Relaxed crystal structures

CsTmZnTe3 (Cmcm), relaxed in PBE:
{"group": "Cmcm", "cell": {"a": 4.403, "b": 17.339, "c": 11.635}, "sites": [["Cs", "4c", 0, 0.2517, 0.25], ["Tm", "4a", 0, 0, 0], ["Zn", "4c", 0, 0.5356, 0.25], ["Te", "4c", 0, 0.94, 0.25], ["Te", "8f", 0, 0.383, 0.5566]]}

SrTmCuTe3 (Cmcm), relaxed in PBE:
{"group": "Cmcm", "cell": {"a": 4.329, "b": 14.555, "c": 11.286}, "sites": [["Sr", "4c", 0, 0.2433, 0.25], ["Tm", "4a", 0, 0, 0], ["Cu", "4c", 0, 0.5294, 0.25], ["Te", "4c", 0, 0.9209, 0.25], ["Te", "8f", 0, 0.3607, 0.5629]]}

BaLaCuTe3 (Cmcm), relaxed in PBE:
{"group": "Cmcm", "cell": {"a": 4.55, "b": 14.981, "c": 11.963}, "sites": [["Ba", "4c", 0, 0.2509, 0.25], ["La", "4a", 0, 0, 0], ["Cu", "4c", 0, 0.5315, 0.25], ["Te", "4c", 0, 0.9287, 0.25], ["Te", "8f", 0, 0.3598, 0.573]]}

LiBaLaTe3 (Cmcm), relaxed in PBE:
{"group": "Cmcm", "cell": {"a": 4.668, "b": 15.074, "c": 12.014}, "sites": [["Ba", "4c", 0, 0.2483, 0.25], ["La", "4a", 0, 0, 0], ["Li", "4c", 0, 0.525, 0.25], ["Te", "4c", 0, 0.9222, 0.25], ["Te", "8f", 0, 0.3616, 0.5681]]}

EuTmCuTe3 (Cmcm), relaxed in PBE:
{"group": "Cmcm", "cell": {"a": 4.295, "b": 14.353, "c": 11.23}, "sites": [["Eu", "4c", 0, 0.2413, 0.25], ["Tm", "4a", 0, 0, 0], ["Cu", "4c", 0, 0.5281, 0.25], ["Te", "4c", 0, 0.9174, 0.25], ["Te", "8f", 0, 0.3583, 0.5644]]}

AgBaYTe3 (Cmcm), relaxed in PBE:
{"group": "Cmcm", "cell": {"a": 4.528, "b": 15.147, "c": 11.504}, "sites": [["Ba", "4c", 0, 0.2436, 0.25], ["Y", "4a", 0, 0, 0], ["Ag", "4c", 0, 0.5305, 0.25], ["Te", "4c", 0, 0.9191, 0.25], ["Te", "8f", 0, 0.3619, 0.5514]]}

LiBaPrTe3 (Cmcm), relaxed in PBE:
{"group": "Cmcm", "cell": {"a": 4.626, "b": 15.103, "c": 11.876}, "sites": [["Ba", "4c", 0, 0.2484, 0.25], ["Pr", "4a", 0, 0, 0], ["Li", "4c", 0, 0.5254, 0.25], ["Te", "4c", 0, 0.9223, 0.25], ["Te", "8f", 0, 0.3617, 0.5656]]}

BaCa2Te3 (Cmcm), relaxed in PBE:
{"group": "Cmcm", "cell": {"a": 4.909, "b": 15.657, "c": 11.648}, "sites": [["Ba", "4c", 0, 0.2385, 0.25], ["Ca", "4a", 0, 0, 0], ["Ca", "4c", 0, 0.5114, 0.25], ["Te", "4c", 0, 0.9038, 0.25], ["Te", "8f", 0, 0.3645, 0.5551]]}

NaBaLaTe3 (Cmcm), relaxed in PBE:
{"group": "Cmcm", "cell": {"a": 4.801, "b": 15.4, "c": 11.982}, "sites": [["Ba", "4c", 0, 0.2462, 0.25], ["La", "4a", 0, 0, 0], ["Na", "4c", 0, 0.52, 0.25], ["Te", "4c", 0, 0.91, 0.25], ["Te", "8f", 0, 0.361, 0.5554]]}

BaGdAuTe3 (Cmcm), relaxed in PBE:
{"group": "Cmcm", "cell": {"a": 4.511, "b": 15.141, "c": 11.564}, "sites": [["Ba", "4c", 0, 0.2417, 0.25], ["Gd", "4a", 0, 0, 0], ["Au", "4c", 0, 0.534, 0.25], ["Te", "4c", 0, 0.9201, 0.25], ["Te", "8f", 0, 0.36, 0.5534]]}
